Relaxed structures: F-43m SiC(110) on Pm-3m SrTiO3(110)

3 cells of SiC(110) on 2 of SrTiO3(110), with [1-1-2] along [1-10]; the film is strained by +3.6% and +3.6% in the plane and −0.9% along its normal. The learned potential PET-MAD placed the film on the substrate, for up to three pairs of terminations. DFT then relaxed up to 6 Å on each side of the interface, with the rest of the substrate held and the rest of the film rigid, and the same atoms of each slab alone.

The strained slab of F-43m SiC(110) alone (36 C and 36 Si atoms), relaxed in r2SCAN+rVV10:
72
Lattice="0 5.5182 0 -7.804 0 0 0 0 30.24" pbc="T T F"
C -0.533 1.003 6.803
C -5.735 2.843 6.802
C -3.134 4.683 6.802
Si -6.563 1.253 6.988
Si -3.961 3.093 6.988
Si -1.36 4.932 6.988
C -5.761 0.12 8.225
Si -3.839 0.161 8.198
C -3.161 1.96 8.225
Si -1.238 2 8.198
Si -6.44 3.839 8.198
C -0.559 3.799 8.225
Si -6.449 1.093 9.791
C -0.59 1.084 9.783
C -5.793 2.923 9.783
Si -3.848 2.932 9.791
C -3.191 4.763 9.783
Si -1.246 4.772 9.791
C -5.783 0.153 11.304
Si -3.839 0.163 11.303
C -3.182 1.993 11.304
Si -1.238 2.002 11.303
Si -6.441 3.842 11.303
C -0.581 3.832 11.304
Si -6.444 1.086 12.833
C -0.583 1.076 12.833
C -5.785 2.915 12.833
Si -3.842 2.926 12.833
C -3.184 4.755 12.833
Si -1.241 4.765 12.833
C -5.785 0.156 14.358
Si -3.842 0.167 14.358
C -3.184 1.995 14.358
Si -1.241 2.006 14.358
Si -6.444 3.845 14.358
C -0.583 3.835 14.358
Si -6.444 1.086 15.882
C -0.583 1.076 15.882
C -5.785 2.915 15.882
Si -3.842 2.926 15.882
C -3.184 4.755 15.882
Si -1.241 4.765 15.882
C -5.785 0.156 17.407
Si -3.842 0.167 17.407
C -3.184 1.995 17.407
Si -1.241 2.006 17.407
Si -6.444 3.845 17.407
C -0.583 3.835 17.407
Si -6.442 1.083 18.93
C -0.581 1.07 18.931
C -5.783 2.91 18.931
Si -3.841 2.922 18.93
C -3.182 4.749 18.931
Si -1.239 4.762 18.93
Si -3.845 0.169 20.433
Si -1.244 2.008 20.433
Si -6.446 3.847 20.433
C -5.79 0.159 20.454
C -3.189 1.998 20.454
C -0.587 3.838 20.454
C -0.561 1.042 22.009
Si -6.444 1.084 22.028
C -5.764 2.881 22.009
Si -3.843 2.924 22.028
C -3.163 4.721 22.009
Si -1.242 4.763 22.028
Si -3.975 0.348 23.225
Si -1.373 2.187 23.225
Si -6.576 4.027 23.225
C -5.735 0.082 23.419
C -3.134 1.921 23.419
C -0.532 3.76 23.419
